Relaxed point defects in AlMg4SbTe4 (I-4)

Each is one defect in a periodic cell, named by the atoms that it adds and removes. Nearby atoms may have rearranged, and its site needn't be the most stable one. Unless it was free, the lattice is the bulk crystal's, which may come from another functional.

One interstitial Sb atom (Al5Mg20Sb6Te20, charge -1), loosely relaxed in r2SCAN+rVV10:
51
Lattice="0 10.1178 0 -10.1178 0 0 -5.0589 5.0589 15.9827" pbc="T T T"
Sb -9.775 5.805 0.839
Al -9.694 1.41 0.926
Te -2.078 0.753 1.497
Te -5.683 3.164 1.461
Te -4.162 7.066 1.639
Te -8.1 9.505 1.558
Sb -9.308 3.567 2.463
Mg -9.062 7.296 3.019
Al -5.08 5.091 3.092
Mg -7.128 1.401 3.237
Mg -3.174 9.078 3.365
Mg -1.441 2.534 3.521
Te -7.059 5.994 4.63
Te -3.275 4.157 4.789
Sb -5.195 10.226 4.755
Te -11.12 8.024 4.874
Te -9.343 11.72 5.157
Mg -6.113 8.142 6.24
Mg -8.261 3.977 6.318
Mg -4.096 12.041 6.406
Mg -12.159 5.992 6.521
Al -10.19 9.8 6.61
Te -6.078 3.127 7.997
Sb -10.164 4.947 7.978
Te -4.208 6.978 8.034
Te -8.177 8.936 8.03
Te -12.144 10.894 7.998
Mg -7.029 11.054 9.535
Mg -11.209 13.103 9.513
Al -5.113 5.023 9.565
Mg -9.149 6.837 9.614
Mg -3.13 8.99 9.72
Te -13.298 4.085 11.08
Te -6.986 5.948 11.149
Sb -5.06 10.17 11.137
Te -9.137 12.039 11.091
Te -11.063 8.105 11.259
Mg -6.049 8.184 12.642
Al -10.064 10.136 12.623
Mg -4.238 12.124 12.821
Mg -8.06 14.028 12.836
Mg -12.166 6.001 12.861
Te -11.918 11.199 14.101
Te -8.146 9.246 14.193
Sb -10.081 5.046 14.26
Te -14.217 7.158 14.401
Te -5.959 13.477 14.456
Mg -8.939 7.017 15.707
Mg -12.875 9.209 15.793
Mg -7.185 11.384 15.763
Mg -11.193 13.322 15.889

One interstitial Sb atom (Al5Mg20Sb6Te20, charge -3), relaxed in r2SCAN+rVV10:
51
Lattice="0 10.1178 0 -10.1178 0 0 -5.0589 5.0589 15.9827" pbc="T T T"
Al -9.994 10 0.05
Mg -2.044 6.04 0.149
Mg -7.891 3.843 0.551
Te -5.387 2.884 1.242
Te -1.865 0.774 1.472
Sb -10.138 5.025 1.607
Te -8.104 9.051 1.577
Te -4.21 6.995 1.666
Mg -6.818 1.049 3.134
Mg -11.094 2.95 3.204
Al -5.31 5.033 3.211
Mg -3.006 8.985 3.322
Mg -8.918 6.777 3.374
Sb -7.485 3.689 3.888
Te -3.086 4.32 4.579
Sb -4.749 10.377 4.823
Te -9.464 11.476 4.809
Te -11.098 7.862 4.961
Te -6.691 6.852 5.056
Mg -5.223 2.813 5.44
Mg -7.967 4.699 6.405
Al -10.43 9.907 6.511
Mg -12.194 5.918 6.593
Mg -5.914 8.821 6.675
Te -12.307 11.011 7.923
Te -6.072 3.251 8.135
Sb -10.116 4.97 8.071
Te -8.327 9.225 8.089
Te -4.099 7.069 8.203
Mg -11.151 13.006 9.448
Al -5.012 5.083 9.645
Mg -9.073 6.959 9.575
Mg -7.075 11.17 9.654
Mg -13.082 9.141 9.754
Te -13.186 4.099 11.14
Te -6.924 6.001 11.219
Sb -5.042 10.156 11.154
Te -10.994 8.116 11.34
Te -9.224 11.982 11.27
Mg -5.873 8.152 12.75
Mg -14.058 12.033 12.757
Mg -8.005 14.026 12.785
Mg -12.088 6.031 12.906
Al -10.077 10.059 12.862
Sb -10.069 4.829 14.2
Te -8.015 9.188 14.229
Te -12.052 10.869 14.407
Te -5.906 13.144 14.463
Te -14.148 6.976 14.581
Mg -8.768 6.767 15.536
Mg -11.133 13.127 15.892

One interstitial Sb atom (Al5Mg20Sb6Te20, charge +2, atomic moments summing to 0.5 μB), relaxed in r2SCAN+rVV10:
51
Lattice="0 10.1178 0 -10.1178 0 0 -5.0589 5.0589 15.9827" pbc="T T T"
Al -10.116 10.12 0.015
Mg -8.132 4.01 0.101
Mg -1.999 6.106 0.09
Te -1.96 0.912 1.525
Te -8.154 9.216 1.526
Sb -10.123 5.066 1.561
Te -4.184 7.039 1.649
Te -5.948 3.079 1.66
Mg -1.003 3.074 3.048
Mg -9.112 7.051 3.047
Al -5.06 5.061 3.123
Mg -3.071 9.092 3.25
Mg -7.038 11.14 3.266
Te -3.071 4.238 4.643
Te -7.052 5.876 4.643
Te -9.205 1.927 4.8
Te -11.034 8.183 4.8
Sb -5.057 10.099 4.883
Mg -3.862 2.126 6.188
Mg -6.262 7.975 6.205
Al -10.122 10.115 6.298
Mg -8.19 3.981 6.398
Mg -12.049 6.128 6.402
Te -8.321 9.124 7.92
Te -11.92 11.114 7.92
Sb -10.112 5.063 7.953
Te -5.989 3.06 8.057
Te -4.128 7.054 8.066
Sb -5.06 10.116 8.097
Mg -11.086 3.142 9.555
Al -5.056 5.056 9.626
Mg -9.137 6.975 9.564
Mg -12.927 9.136 9.792
Mg -7.315 11.112 9.78
Te -13.215 4.162 11.101
Te -7.007 5.954 11.108
Sb -5.066 10.129 11.169
Te -10.956 8.119 11.378
Te -9.28 12.112 11.381
Mg -6.087 8.071 12.716
Mg -14.124 12.167 12.711
Mg -12.124 6.038 12.933
Al -10.113 10.113 12.88
Mg -8.089 14.185 12.935
Te -8.125 9.212 14.323
Te -12.107 11.004 14.325
Sb -10.109 5.05 14.397
Te -14.269 7.002 14.464
Te -5.938 13.221 14.462
Mg -9.081 7.044 15.884
Mg -11.17 13.185 15.876

One interstitial Sb atom (Al5Mg20Sb6Te20, charge -2, atomic moments summing to 0.5 μB), loosely relaxed in r2SCAN+rVV10:
51
Lattice="0 10.1178 0 -10.1178 0 0 -5.0589 5.0589 15.9827" pbc="T T T"
Al -10.03 10.008 0.018
Mg -1.956 6.009 0.127
Mg -7.951 3.895 0.219
Te -5.603 2.786 1.227
Te -1.867 0.793 1.502
Te -8.123 9.111 1.546
Sb -10.046 4.988 1.594
Te -4.148 6.934 1.649
Al -5.058 4.817 3.028
Mg -10.972 2.925 3.175
Mg -7.016 1.052 3.285
Mg -8.99 6.911 3.276
Mg -3.102 9.031 3.32
Sb -7.256 3.922 4.07
Te -2.978 4.176 4.582
Te -6.769 6.915 4.942
Te -11.135 7.957 4.891
Sb -4.942 10.273 4.863
Te -9.358 1.581 4.981
Mg -5.111 2.741 5.589
Mg -12.159 5.954 6.506
Al -10.359 9.918 6.475
Mg -7.87 4.798 6.604
Mg -5.959 8.695 6.821
Te -12.281 10.972 7.876
Sb -10.142 5.016 8.064
Te -8.36 9.196 8.139
Te -6.053 3.236 8.211
Te -4.071 7.018 8.191
Mg -11.145 12.995 9.383
Mg -9.128 6.951 9.648
Al -4.988 5.076 9.693
Mg -13.094 9.132 9.727
Mg -7.111 11.161 9.679
Te -13.15 4.07 11.128
Sb -5.062 10.131 11.129
Te -6.941 5.979 11.216
Te -9.247 11.998 11.264
Te -11.043 8.112 11.372
Mg -5.941 8.15 12.72
Mg -14.095 12.033 12.71
Al -10.086 10.067 12.839
Mg -8.024 14.019 12.794
Mg -12.074 5.979 12.906
Sb -10.047 4.844 14.248
Te -8.057 9.18 14.252
Te -12.045 10.954 14.353
Te -14.201 6.939 14.485
Te -5.911 13.136 14.45
Mg -8.792 6.792 15.598
Mg -11.108 13.135 15.927

One interstitial Al atom (Al6Mg20Sb5Te20, charge +3), relaxed in r2SCAN+rVV10:
51
Lattice="0 10.1178 0 -10.1178 0 0 -5.0589 5.0589 15.9827" pbc="T T T"
Mg -8.08 3.983 0.07
Mg -1.97 6.137 0.108
Te -1.965 0.851 1.537
Sb -10.077 5.046 1.527
Te -8.116 9.277 1.53
Te -5.914 3.007 1.693
Te -4.179 7.073 1.689
Mg -0.947 3.03 2.989
Mg -9.093 7.072 2.966
Al -5.046 5.044 3.101
Mg -3.073 9.09 3.37
Mg -7.07 11.151 3.412
Te -3.02 4.219 4.568
Te -7.057 5.89 4.59
Te -10.993 8.146 4.803
Te -9.249 1.941 4.898
Sb -5.023 10.157 5.212
Mg -6.31 7.906 6.232
Mg -3.864 2.33 6.313
Mg -12.023 6.069 6.348
Al -10.133 10.063 6.321
Mg -8.176 4.063 6.416
Te -8.24 9.16 7.927
Al -4.634 9.874 7.946
Te -5.95 3.208 8
Sb -10.175 4.988 7.964
Te -4.105 7.039 7.984
Te -12.076 10.934 7.994
Mg -9.123 6.942 9.486
Mg -7.26 11.286 9.535
Mg -11.151 3.094 9.601
Al -5.079 5.101 9.623
Mg -12.819 8.812 9.89
Sb -5.021 10.1 10.709
Te -13.237 4.208 11.096
Te -7.028 5.964 11.088
Te -9.213 12.08 11.292
Te -10.824 8.008 11.458
Mg -4.019 12.106 12.535
Mg -6.079 8.131 12.554
Al -10.054 10.117 12.843
Mg -8.073 14.153 12.916
Mg -12.123 5.983 13.024
Te -12.118 10.983 14.218
Te -8.045 9.251 14.284
Sb -10.064 5.006 14.424
Te -14.32 7.037 14.41
Te -5.884 13.186 14.407
Mg -9.026 7.045 15.852
Mg -11.184 13.146 15.859
Al -15.169 5.054 15.962

Te in place of one Al atom (Al4Mg20Sb5Te21, charge +3), relaxed in r2SCAN+rVV10:
50
Lattice="0 10.1178 0 -10.1178 0 0 -5.0589 5.0589 15.9827" pbc="T T T"
Te -0.068 9.967 0.008
Mg -8.05 4.045 0.19
Mg -5.94 8.106 0.152
Sb -9.933 5.422 1.531
Te -1.902 1.187 1.626
Te -3.842 6.936 1.557
Te -5.831 3.177 1.692
Te -7.232 9.348 2.44
Mg -10.953 3.472 3.138
Mg -2.902 9.077 3.089
Al -4.889 5.149 3.157
Mg -8.884 7.197 3.312
Mg -7.041 1.693 3.651
Sb -5.195 9.773 4.526
Te -6.895 5.828 4.745
Te -3.069 4.159 4.752
Te -11.059 8.188 4.85
Te -9.353 2.088 5.038
Mg -4.264 2.005 6.066
Mg -6.248 7.986 6.4
Al -10.251 10.123 6.4
Mg -2.105 6.193 6.546
Mg -8.172 4.12 6.603
Te -12.36 11.025 7.753
Te -8.292 9.212 7.912
Sb -10.168 5.222 7.987
Te -5.988 3.093 8.051
Te -4.247 7.193 8.216
Mg -11.278 3.114 9.219
Al -5.134 5.1 9.571
Mg -9.256 7.136 9.624
Mg -7.261 11.211 9.588
Mg -3.168 9.326 9.819
Te -13.199 4.227 10.963
Te -7.102 5.933 11.095
Te -9.509 11.957 11.074
Te -11.254 8.182 11.365
Sb -5.446 10.219 11.468
Mg -13.532 12.066 12.452
Mg -8.204 13.922 12.6
Mg -6.19 7.892 12.844
Al -10.137 10.068 12.816
Mg -11.997 5.909 12.897
Te -5.979 12.315 13.43
Te -8.28 8.978 14.32
Sb -10.01 4.812 14.358
Te -11.964 11.014 14.441
Te -14.171 7.005 14.488
Mg -6.904 10.931 15.777
Mg -9.171 6.845 15.889

Te in place of one Al atom (Al4Mg20Sb5Te21, charge +2, atomic moments summing to 0.5 μB), relaxed in r2SCAN+rVV10:
50
Lattice="0 10.1178 0 -10.1178 0 0 -5.0589 5.0589 15.9827" pbc="T T T"
Mg -8.081 4.052 0.105
Mg -5.907 8.154 0.112
Sb -9.957 5.292 1.574
Te -3.874 6.936 1.596
Te -1.993 1.164 1.745
Te -5.882 3.199 1.66
Te -7.264 9.301 2.419
Mg -2.953 9.074 3.145
Mg -11.017 3.364 3.156
Al -4.951 5.136 3.165
Mg -8.929 7.149 3.266
Mg -7.093 1.671 3.577
Sb -5.278 9.741 4.548
Te -3.124 4.119 4.741
Te -6.956 5.802 4.757
Te -11.061 8.151 4.852
Te -9.356 2.051 5.047
Mg -4.29 1.969 6.079
Mg -6.294 7.938 6.429
Al -10.249 10.087 6.407
Mg -2.07 6.1 6.498
Mg -8.188 4.075 6.627
Te -12.351 10.986 7.745
Te -8.289 9.218 7.945
Sb -10.182 5.164 8.025
Te -6 3.053 8.052
Te -4.213 7.068 8.104
Mg -11.257 3.037 9.282
Al -5.095 5.049 9.553
Mg -9.204 7.099 9.609
Mg -3.189 9.179 9.738
Mg -7.165 11.163 9.678
Te -13.191 4.185 10.993
Te -7.047 5.943 11.071
Te -9.4 12.023 11.136
Te -11.162 8.221 11.309
Sb -5.22 10.195 11.334
Mg -13.704 12.05 12.523
Mg -6.121 8.019 12.704
Mg -8.186 14.044 12.705
Mg -11.977 5.977 12.823
Al -10.108 10.112 12.81
Te -5.929 12.78 13.85
Te -14.157 7.049 14.342
Te -8.195 9.066 14.282
Sb -10.037 4.96 14.393
Te -11.947 11.066 14.428
Te -5.258 15.018 15.751
Mg -9.089 6.959 15.926
Mg -6.891 10.994 15.851

Sb in place of one Mg atom (Al5Mg19Sb6Te20, charge +3), relaxed in r2SCAN+rVV10:
50
Lattice="0 10.1178 0 -10.1178 0 0 -5.0589 5.0589 15.9827" pbc="T T T"
Sb -7.985 4.077 0.01
Al -0.029 10.086 0.027
Mg -5.925 8.238 0.273
Te -1.988 0.868 1.496
Sb -10.109 5.003 1.543
Te -8.227 9.161 1.569
Te -3.944 6.859 1.668
Te -5.978 2.847 1.9
Mg -1.005 2.921 3.123
Al -4.966 5.001 3.238
Mg -9.049 7.007 3.178
Mg -2.965 8.996 3.268
Mg -7.331 10.966 3.49
Sb -4.931 10.334 4.604
Te -2.969 4.192 4.713
Te -6.908 6.01 4.681
Te -10.97 8.164 4.893
Te -9.273 2.024 5.004
Mg -6.054 8.285 6.176
Mg -3.967 2.109 6.343
Mg -8.077 4.156 6.521
Al -10.136 10.125 6.468
Mg -12.096 6.158 6.552
Te -8.118 9.205 7.88
Te -12.114 11 7.947
Te -5.97 3.112 8.048
Sb -10.124 5.06 8.022
Te -4.205 7.102 7.996
Mg -11.139 3.044 9.509
Al -5.1 5.12 9.499
Mg -9.114 7.095 9.504
Mg -3.146 9.099 9.705
Mg -6.995 11.111 9.675
Te -13.257 4.226 11.01
Te -7.022 5.992 11.087
Te -9.191 12.017 11.231
Te -11.067 8.213 11.268
Sb -5.052 10.148 11.312
Mg -4.04 12.255 12.628
Mg -6.23 8.163 12.67
Mg -12.152 6.104 12.755
Al -10.118 10.127 12.777
Mg -8.125 14.135 12.76
Sb -10.26 4.851 14.249
Te -11.966 11.366 14.343
Te -14.316 6.998 14.425
Te -8.325 9.034 14.366
Te -5.97 13.274 14.402
Mg -7.003 11.054 15.796
Mg -9.229 6.803 15.899

Mg in place of one Te atom (Al5Mg21Sb5Te19, charge +2), relaxed in r2SCAN+rVV10:
50
Lattice="0 10.1178 0 -10.1178 0 0 -5.0589 5.0589 15.9827" pbc="T T T"
Mg -1.929 6.054 0.045
Al -9.891 10.093 0.2
Mg -7.214 0.534 0.261
Te -1.854 0.97 1.534
Te -6.016 3.052 1.621
Sb -10.034 5.134 1.573
Te -4.067 6.915 1.727
Mg -1.015 3.166 3.095
Al -5.064 5.007 3.247
Mg -3.034 9.162 3.196
Mg -9.21 6.74 3.518
Mg -7.071 1.243 3.581
Te -3.142 4.067 4.732
Sb -5.1 10.002 4.713
Te -6.946 5.893 4.836
Te -9.327 1.977 4.927
Te -11.111 8.199 4.892
Mg -4.113 12.009 6.296
Mg -6.106 8.133 6.392
Mg -2.097 6.069 6.483
Al -10.173 10.109 6.452
Mg -8.16 3.991 6.579
Te -8.205 9.22 7.936
Te -12.128 11.025 7.931
Sb -10.196 5.065 7.96
Te -5.986 3.073 8.081
Te -4.194 7.006 8.118
Mg -11.177 3.07 9.496
Mg -9.102 7.014 9.458
Al -5.1 5.033 9.601
Mg -3.105 9.104 9.692
Mg -7.085 11.143 9.698
Te -13.274 4.113 11.115
Te -7.054 5.961 11.132
Te -11.015 8.149 11.203
Sb -5.083 10.145 11.195
Te -9.229 12.111 11.298
Mg -6.126 8.161 12.645
Mg -12.192 6.114 12.728
Al -10.123 10.084 12.716
Mg -4.182 12.162 12.723
Mg -8.096 14.158 12.9
Te -12.117 10.989 14.184
Te -8.199 9.199 14.302
Sb -10.229 5.087 14.439
Te -14.279 7.042 14.408
Te -5.984 13.318 14.571
Mg -10.685 12.787 15.62
Mg -8.971 7.055 15.929
Mg -13.201 9.145 15.978

Mg in place of one Te atom (Al5Mg21Sb5Te19, charge +4), relaxed in r2SCAN+rVV10:
50
Lattice="0 10.1178 0 -10.1178 0 0 -5.0589 5.0589 15.9827" pbc="T T T"
Mg -8.192 4.005 0.074
Mg -2.004 6.061 0.057
Te -2.075 0.98 1.544
Sb -10.086 5.174 1.537
Te -5.947 3.166 1.592
Mg -5.128 10.094 1.624
Te -4.073 7.055 1.748
Mg -0.996 3.209 3.082
Al -5.017 5.056 3.22
Mg -2.796 9.06 3.451
Mg -9.226 6.579 3.61
Mg -6.862 1.868 3.899
Sb -5.197 9.956 4.489
Te -3.139 4.029 4.702
Te -9.366 1.933 4.897
Te -6.933 5.754 4.854
Te -11.007 8.078 5.066
Mg -4.086 11.943 6.234
Mg -6.188 8.066 6.31
Al -10.121 10.094 6.512
Mg -2.177 5.955 6.563
Mg -8.234 3.898 6.666
Te -12.159 10.963 7.896
Te -5.971 2.993 8.042
Sb -10.206 5.083 7.988
Te -8.132 9.251 7.956
Te -4.282 6.998 8.071
Mg -11.25 3.059 9.429
Mg -9.11 7.05 9.448
Al -5.168 5.01 9.559
Mg -3.104 9.02 9.671
Mg -7.095 11.174 9.772
Te -13.296 4.157 11.068
Te -7.129 5.906 11.112
Te -11.063 8.028 11.237
Sb -5.055 10.117 11.166
Te -9.359 12.1 11.252
Mg -6.172 8.127 12.529
Al -10.244 10.058 12.637
Mg -4.118 12.162 12.6
Mg -12.252 6.028 12.846
Mg -8.403 4.098 12.866
Te -8.196 9.333 14.166
Te -12.217 10.879 14.176
Te -6.162 13.203 14.347
Te -14.382 7.052 14.413
Sb -10.376 5.09 14.711
Mg -10.614 12.609 15.432
Al -5.669 5.269 15.535
Mg -9.04 7.288 15.712

Mg in place of one Te atom (Al5Mg21Sb5Te19, charge -2), relaxed in r2SCAN+rVV10:
50
Lattice="0 10.1178 0 -10.1178 0 0 -5.0589 5.0589 15.9827" pbc="T T T"
Mg -4.246 1.936 0.006
Mg -8.173 3.886 0.165
Mg -6.097 7.677 0.264
Al -10.258 9.691 0.535
Mg -7.477 10.192 0.586
Te -2.096 1.14 1.592
Sb -9.985 5.246 1.65
Te -3.798 7.065 1.738
Te -5.961 3.216 1.826
Mg -8.574 7.667 1.93
Mg -11.095 3.241 3.11
Al -4.949 5.221 3.222
Mg -7.095 11.062 3.243
Mg -3.018 9.282 3.372
Te -7.027 6.154 4.549
Te -10.824 8.261 4.684
Te -3.068 4.205 4.806
Te -9.195 2.03 4.892
Sb -5.084 10.163 4.896
Mg -4.036 2.044 6.349
Mg -8.08 4.221 6.325
Mg -6.091 8.105 6.312
Al -10.117 10.148 6.336
Mg -11.977 6.234 6.353
Sb -10.101 5.071 7.948
Te -8.195 9.214 7.933
Te -12.067 11.005 7.931
Te -6.036 3.141 8.062
Te -4.127 6.968 8.061
Mg -11.156 3.081 9.46
Mg -9.097 7.035 9.497
Al -5.087 5.044 9.611
Mg -3.114 9.072 9.677
Mg -7.055 11.127 9.684
Te -13.272 4.067 11.123
Te -7.05 5.95 11.16
Sb -5.089 10.075 11.239
Te -9.279 12.008 11.242
Te -11.082 8.042 11.253
Mg -6.025 8.047 12.801
Al -10.166 10.013 12.761
Mg -4.121 12.066 12.83
Mg -12.222 6.012 12.933
Mg -8.33 14.119 12.906
Te -8.241 9.064 14.305
Te -12.074 10.869 14.302
Te -6.178 13.21 14.374
Sb -10.354 4.863 14.577
Te -14.332 6.792 14.616
Mg -6.934 11.01 15.964

Mg in place of one Te atom (Al5Mg21Sb5Te19, charge +1, atomic moments summing to 0.3 μB), relaxed in r2SCAN+rVV10:
50
Lattice="0 10.1178 0 -10.1178 0 0 -5.0589 5.0589 15.9827" pbc="T T T"
Mg -3.99 1.998 0.014
Mg -1.961 6.054 0.018
Mg -8.098 4.025 0.068
Al -9.963 9.813 0.229
Mg -7.299 0.411 0.338
Te -1.873 0.96 1.515
Sb -10.052 5.141 1.542
Te -5.974 3.119 1.726
Te -4.011 7.025 1.741
Mg -0.986 3.14 3.079
Al -5.017 5.091 3.224
Mg -3.061 9.258 3.268
Mg -7.082 11.09 3.313
Mg -9.176 6.823 3.409
Te -3.089 4.134 4.724
Te -6.934 5.978 4.807
Sb -5.092 10.096 4.82
Te -9.222 1.95 4.852
Te -11.073 8.225 4.877
Mg -4.089 2.002 6.308
Mg -6.077 8.161 6.41
Al -10.135 10.154 6.416
Mg -8.126 4.005 6.485
Mg -12.142 6.089 6.483
Te -8.208 9.228 7.944
Te -12.104 11.045 7.909
Sb -10.132 5.051 7.957
Te -5.998 3.101 8.096
Te -4.16 6.987 8.113
Mg -11.186 3.083 9.482
Mg -9.102 7.027 9.474
Al -5.105 5.047 9.623
Mg -3.093 9.116 9.661
Mg -7.069 11.136 9.704
Te -13.278 4.104 11.128
Te -7.048 5.998 11.153
Te -11.044 8.138 11.215
Sb -5.075 10.104 11.198
Te -9.265 12.071 11.262
Mg -6.077 8.145 12.738
Al -10.143 10.073 12.737
Mg -4.185 12.126 12.733
Mg -12.249 6.126 12.775
Mg -8.227 14.175 12.832
Te -12.115 10.979 14.238
Te -8.225 9.166 14.315
Sb -10.271 5.112 14.441
Te -6.138 13.255 14.423
Te -14.284 6.971 14.519
Mg -10.688 12.825 15.656

Mg in place of one Te atom (Al5Mg21Sb5Te19, charge +3, atomic moments summing to 0.3 μB), relaxed in r2SCAN+rVV10:
50
Lattice="0 10.1178 0 -10.1178 0 0 -5.0589 5.0589 15.9827" pbc="T T T"
Mg -1.92 6.072 0.017
Al -0.009 10.042 0.029
Te -2.059 0.916 1.537
Te -5.906 3.146 1.541
Sb -10.079 5.023 1.517
Mg -5.04 10.14 1.59
Te -4.027 7.028 1.742
Mg -1.113 3.129 3.071
Al -5.048 5.05 3.199
Mg -9.248 6.647 3.436
Mg -2.823 9.093 3.451
Mg -7.032 1.715 3.675
Sb -5.234 9.993 4.486
Te -3.174 4.077 4.726
Te -6.987 5.833 4.781
Te -9.405 1.982 4.92
Te -10.999 8.084 5.028
Mg -4.155 11.994 6.215
Mg -6.207 8.089 6.292
Al -10.147 10.109 6.493
Mg -8.228 3.987 6.613
Mg -2.158 5.991 6.568
Te -12.201 10.975 7.867
Te -6.018 3.034 8.048
Sb -10.227 5.06 8.014
Te -8.173 9.247 7.954
Te -4.297 7.008 8.064
Mg -11.285 3.043 9.46
Mg -9.135 7.039 9.467
Al -5.173 5.023 9.581
Mg -3.122 9.037 9.668
Mg -7.121 11.177 9.765
Te -13.322 4.15 11.1
Te -7.13 5.935 11.12
Te -11.086 8.049 11.242
Sb -5.075 10.125 11.157
Te -9.351 12.131 11.268
Mg -6.135 8.13 12.586
Al -10.257 10.085 12.64
Mg -4.228 12.173 12.663
Mg -8.336 4.122 12.933
Mg -12.316 6.072 12.888
Te -8.21 9.348 14.157
Te -12.223 10.931 14.175
Te -14.435 6.99 14.448
Te -6.143 13.274 14.427
Sb -10.389 5.099 14.689
Mg -10.574 12.623 15.441
Mg -8.897 7.214 15.667
Mg -13.223 9 15.956

Mg in place of one Te atom (Al5Mg21Sb5Te19, charge -1, atomic moments summing to 0.3 μB), relaxed in r2SCAN+rVV10:
50
Lattice="0 10.1178 0 -10.1178 0 0 -5.0589 5.0589 15.9827" pbc="T T T"
Mg -4.213 1.945 0.002
Mg -8.182 3.978 0.128
Mg -6.066 7.716 0.275
Al -0.231 9.645 0.47
Mg -7.539 10.2 0.517
Te -2.08 1.151 1.598
Sb -9.962 5.35 1.63
Te -6.015 3.147 1.795
Te -3.856 6.977 1.758
Mg -8.687 7.82 2.162
Mg -11.042 3.296 3.089
Al -4.997 5.132 3.257
Mg -2.981 9.236 3.34
Mg -6.992 10.981 3.311
Te -7.047 6.127 4.55
Te -10.776 8.247 4.655
Te -9.148 2.002 4.829
Te -3.064 4.168 4.784
Sb -5.001 10.094 4.922
Mg -8.095 4.186 6.338
Mg -11.988 6.219 6.341
Mg -6.094 8.07 6.328
Al -10.095 10.152 6.316
Mg -4.025 2.027 6.364
Sb -10.11 5.074 7.944
Te -8.186 9.216 7.918
Te -12.043 10.999 7.916
Te -6.029 3.132 8.061
Te -4.119 6.96 8.059
Mg -11.163 3.081 9.458
Mg -9.103 7.047 9.491
Al -5.083 5.041 9.607
Mg -3.102 9.074 9.669
Mg -7.045 11.116 9.685
Te -13.269 4.083 11.134
Te -7.049 5.96 11.155
Sb -5.077 10.065 11.243
Te -9.275 12.018 11.235
Te -11.076 8.068 11.277
Mg -6.031 8.048 12.802
Al -10.159 10.044 12.769
Mg -4.133 12.081 12.801
Mg -12.224 6.033 12.933
Mg -8.359 14.148 12.873
Te -8.243 9.063 14.307
Te -12.076 10.931 14.314
Te -6.219 13.203 14.35
Sb -10.366 4.879 14.601
Te -14.319 6.808 14.673
Mg -6.958 11.01 15.954

Mg in place of one Sb atom (Al5Mg21Sb4Te20, charge +1), relaxed in r2SCAN+rVV10:
50
Lattice="0 10.1178 0 -10.1178 0 0 -5.0589 5.0589 15.9827" pbc="T T T"
Mg -1.486 6.273 0.666
Te -1.96 0.732 1.388
Te -8.065 9.363 1.399
Te -5.864 3.021 1.625
Te -4.081 6.985 1.666
Mg -9.259 4.879 2.381
Mg -9.798 7.692 2.741
Mg -1.089 2.721 3.038
Al -5.097 5.051 3.107
Mg -7.098 1.088 3.297
Mg -3.214 9.111 3.318
Te -7.286 5.974 4.351
Te -3.072 4.136 4.579
Sb -5.158 10.163 4.832
Te -9.263 1.967 4.895
Te -11.208 8.283 5.02
Mg -6.247 8.113 6.212
Mg -4.028 2.01 6.315
Mg -8.172 4.147 6.424
Mg -2.052 6.021 6.485
Al -10.174 10.182 6.51
Te -8.212 9.193 7.938
Te -6.015 3.17 7.978
Sb -10.144 5.092 8.001
Te -4.249 7.008 7.965
Te -12.101 11.115 8.004
Mg -11.081 3.104 9.585
Al -5.095 5.078 9.551
Mg -9.117 7.044 9.562
Mg -3.062 9.059 9.638
Mg -7.024 11.162 9.612
Te -13.266 4.134 11.071
Te -7.017 5.95 11.13
Sb -5.049 10.113 11.121
Te -10.984 8.225 11.329
Te -9.166 12.021 11.309
Mg -6.199 8.213 12.644
Mg -14.096 12.049 12.66
Mg -12.077 6.049 12.76
Al -10.019 10.115 12.933
Mg -8.067 14.093 12.882
Sb -10.111 5.035 14.307
Te -14.331 6.964 14.263
Te -12.086 10.96 14.411
Te -8.01 9.337 14.516
Te -5.899 13.091 14.479
Mg -9.019 7.03 15.75
Al -15.111 5.025 15.829
Mg -13.07 8.735 15.931
Mg -11.043 13.155 15.865

Mg in place of one Sb atom (Al5Mg21Sb4Te20, charge +3), relaxed in r2SCAN+rVV10:
50
Lattice="0 10.1178 0 -10.1178 0 0 -5.0589 5.0589 15.9827" pbc="T T T"
Al -10.028 0.047 0.047
Mg -1.683 5.988 0.22
Te -4.045 6.868 1.548
Te -1.828 1.206 1.556
Te -8.173 9.059 1.558
Te -6.026 3.112 1.655
Mg -10.909 3.836 2.651
Mg -9.288 6.854 2.952
Mg -3.161 9.037 2.958
Al -5.075 5.048 3.159
Mg -7.046 11.088 3.214
Mg -2.12 11.419 4.516
Te -3.025 4.158 4.635
Te -7.046 6.063 4.575
Te -9.271 2.065 4.688
Te -11.083 8.275 4.712
Sb -4.864 10.293 4.709
Mg -5.962 8.209 6.192
Al -9.979 10.141 6.314
Mg -8.19 4.171 6.4
Mg -4.226 2.142 6.546
Mg -12.13 6.196 6.458
Te -8.047 9.281 7.801
Te -11.981 11.124 7.763
Sb -10.124 5.214 7.931
Te -4.152 7.099 8.02
Te -6.12 3.278 8.108
Mg -11.094 3.205 9.463
Mg -9.034 7.141 9.486
Al -5.064 5.194 9.606
Mg -13.112 9.177 9.624
Mg -7.045 11.203 9.687
Te -13.218 4.238 11.069
Sb -4.99 10.206 11.125
Te -7.002 6.043 11.152
Te -9.189 12.166 11.246
Te -10.945 8.285 11.254
Mg -6.069 8.236 12.626
Mg -4.064 12.227 12.654
Mg -12.044 6.152 12.801
Al -10.038 10.226 12.79
Mg -8.103 14.201 12.909
Te -8.058 9.313 14.349
Te -12.047 11.169 14.27
Sb -10.092 5.157 14.402
Te -14.279 7.054 14.443
Te -5.936 13.238 14.596
Mg -9.064 7.159 15.849
Mg -12.895 9.03 15.751
Mg -11.062 13.257 15.878
